Relaxed surfaces of AlZnCoIr (F-43m)

Miller indices refer to the conventional cell with roughly a = 5.9 Å. A slab's termination, or an adsorbate's site, needn't be the most stable one. Unless it was free, the lattice is the bulk crystal's, which may come from another functional.

A (110) slab (8 Al, 8 Co, 8 Ir and 8 Zn atoms), relaxed in RPBE:
32
Lattice="7.2907 0 0 2.4302 6.8755 0 0 0 20.6339" pbc="T T F"
Zn 6.042 1.696 6.882
Zn 3.612 5.134 6.882
Al 8.471 3.413 7.133
Al 6.04 6.851 7.133
Ir 1.184 0.838 7.263
Co 3.678 2.602 7.316
Ir 6.045 4.276 7.263
Co 8.539 6.04 7.316
Ir 4.893 0.882 9.192
Co 7.29 2.578 9.243
Ir 2.463 4.32 9.192
Co 4.86 6.015 9.243
Zn 2.431 1.719 9.312
Zn 7.292 5.157 9.312
Al 0.033 0.023 9.351
Al 4.894 3.461 9.351
Al 3.679 0.023 11.283
Zn 6.076 1.719 11.322
Al 1.248 3.461 11.283
Zn 3.646 5.157 11.322
Ir 1.248 0.882 11.442
Co 3.645 2.578 11.391
Ir 6.108 4.32 11.442
Co 8.505 6.015 11.391
Co 7.324 2.602 13.318
Co 4.894 6.04 13.318
Ir 4.83 0.838 13.371
Ir 2.399 4.276 13.371
Al 4.825 3.413 13.501
Al 9.686 6.851 13.501
Zn 2.397 1.696 13.752
Zn 7.258 5.134 13.752

A (110) slab with H added as an adsorbate (8 Al, 8 Co, 1 H, 8 Ir and 8 Zn atoms), relaxed in RPBE with the first 16 atoms held:
33
Lattice="7.2907 0 0 2.4302 6.8755 0 0 0 20.6339" pbc="T T F"
Zn 6.042 1.696 5.632
Zn 3.612 5.134 5.632
Al 8.471 3.413 5.883
Al 6.04 6.851 5.883
Ir 1.184 0.838 6.013
Ir 6.045 4.276 6.013
Co 3.678 2.602 6.066
Co 8.539 6.04 6.066
Ir 4.893 0.882 7.942
Ir 2.463 4.32 7.942
Co 7.29 2.578 7.993
Co 4.86 6.015 7.993
Al 0.033 0.023 8.101
Zn 2.431 1.719 8.062
Al 4.894 3.461 8.101
Zn 7.292 5.157 8.062
Al 3.678 0.022 10.017
Zn 6.073 1.716 10.064
Co 3.638 2.594 10.131
Al 1.244 3.457 10.054
Zn 3.651 5.16 10.074
Co 8.519 6.002 10.132
Ir 1.248 0.886 10.195
Ir 6.112 4.318 10.195
Ir 4.814 0.826 12.096
Co 7.28 2.571 12.07
Co 4.923 6.06 12.057
Ir 2.449 4.31 12.204
Al 4.826 3.408 12.257
Al 9.682 6.853 12.257
Zn 2.39 1.723 12.493
Zn 7.281 5.118 12.491
H 2.351 4.232 13.815

A (110) slab with H added as an adsorbate (8 Al, 8 Co, 1 H, 8 Ir and 8 Zn atoms), relaxed in RPBE with the first 16 atoms held:
33
Lattice="7.2907 0 0 2.4302 6.8755 0 0 0 20.6339" pbc="T T F"
Zn 6.042 1.696 5.632
Zn 3.612 5.134 5.632
Al 8.471 3.413 5.883
Al 6.04 6.851 5.883
Ir 1.184 0.838 6.013
Ir 6.045 4.276 6.013
Co 3.678 2.602 6.066
Co 8.539 6.04 6.066
Ir 4.893 0.882 7.942
Ir 2.463 4.32 7.942
Co 7.29 2.578 7.993
Co 4.86 6.015 7.993
Al 0.033 0.023 8.101
Zn 2.431 1.719 8.062
Al 4.894 3.461 8.101
Zn 7.292 5.157 8.062
Al 1.231 3.467 10.005
Al 3.676 0.033 10.071
Zn 6.074 1.735 10.06
Co 3.638 2.577 10.14
Zn 3.635 5.161 10.077
Ir 1.242 0.892 10.178
Ir 6.093 4.342 10.198
Co 8.507 6.021 10.15
Co 7.355 2.597 12.041
Ir 4.937 0.832 12.136
Ir 2.369 4.185 12.097
Co 4.835 5.973 12.12
Al 4.828 3.391 12.244
Al 2.477 6.789 12.258
Zn 2.465 1.612 12.489
Zn 7.251 5.142 12.5
H 4.16 6.59 13.382

A (110) slab with OH added as an adsorbate (8 Al, 8 Co, 1 H, 8 Ir, 1 O and 8 Zn atoms), relaxed in RPBE with the first 16 atoms held:
34
Lattice="7.2907 0 0 2.4302 6.8755 0 0 0 20.6339" pbc="T T F"
Zn 6.042 1.696 5.632
Zn 3.612 5.134 5.632
Al 8.471 3.413 5.883
Al 6.04 6.851 5.883
Ir 1.184 0.838 6.013
Ir 6.045 4.276 6.013
Co 3.678 2.602 6.066
Co 8.539 6.04 6.066
Ir 4.893 0.882 7.942
Ir 2.463 4.32 7.942
Co 7.29 2.578 7.993
Co 4.86 6.015 7.993
Al 0.033 0.023 8.101
Zn 2.431 1.719 8.062
Al 4.894 3.461 8.101
Zn 7.292 5.157 8.062
Al 1.23 3.451 9.982
Al 3.676 0.024 10.061
Zn 6.085 1.73 10.056
Zn 3.654 5.162 10.072
Co 8.506 6.025 10.124
Ir 1.261 0.872 10.188
Co 3.646 2.593 10.16
Ir 6.098 4.326 10.236
Co 7.381 2.593 12.027
Ir 4.857 0.912 12.122
Ir 2.311 4.269 12.052
Co 4.782 6.088 12.131
Al 9.669 6.87 12.229
Al 4.791 3.443 12.318
Zn 2.418 1.703 12.5
Zn 7.271 5.227 12.454
O 5.27 4.697 13.633
H 4.744 4.857 14.436
